Relaxed structures from a DFT study of gaseous MoCpCl; name: chloro(cyclopentadienyl)molybdenum

They can include metastable forms and fragments. An ion may have rearranged or come apart. Learned potentials proposed many of the starting structures.

The neutral form of MoCpCl (5 C, 1 Cl, 5 H and 1 Mo atoms, triplet), relaxed in ωB97X-D3(BJ):
12
pbc="F F F"
Mo -0.444 0.361 1.239
C 0.703 -1.16 -0.052
C 1.317 0.11 -0.142
C 0.355 1.04 -0.657
C -0.874 0.311 -0.878
C -0.637 -1.051 -0.492
H 1.156 -2.048 0.364
H 2.33 0.34 0.152
H 0.539 2.075 -0.899
H -1.778 0.699 -1.322
H -1.359 -1.854 -0.517
Cl -1.307 1.177 3.203

The cation of MoCpCl (5 C, 1 Cl, 5 H and 1 Mo atoms, charge +1, quartet), relaxed in ωB97X-D3(BJ):
12
pbc="F F F"
Mo -0.478 0.364 1.289
C 0.597 -1.173 -0.019
C 1.305 0.056 -0.103
C 0.444 1.02 -0.695
C -0.796 0.386 -0.976
C -0.701 -0.969 -0.559
H 0.972 -2.094 0.405
H 2.313 0.234 0.246
H 0.681 2.059 -0.874
H -1.668 0.859 -1.407
H -1.489 -1.708 -0.617
Cl -1.179 0.966 3.31

The anion of MoCpCl (5 C, 1 Cl, 5 H and 1 Mo atoms, charge -1, doublet), relaxed in ωB97X-D3(BJ):
12
pbc="F F F"
Mo -0.468 0.387 1.237
C 0.658 -1.14 0.041
C 1.27 0.16 -0.033
C 0.324 1.041 -0.686
C -0.838 0.264 -0.999
C -0.623 -1.059 -0.557
H 1.098 -2.032 0.463
H 2.292 0.397 0.23
H 0.499 2.065 -0.985
H -1.739 0.626 -1.473
H -1.348 -1.859 -0.6
Cl -1.126 1.149 3.362
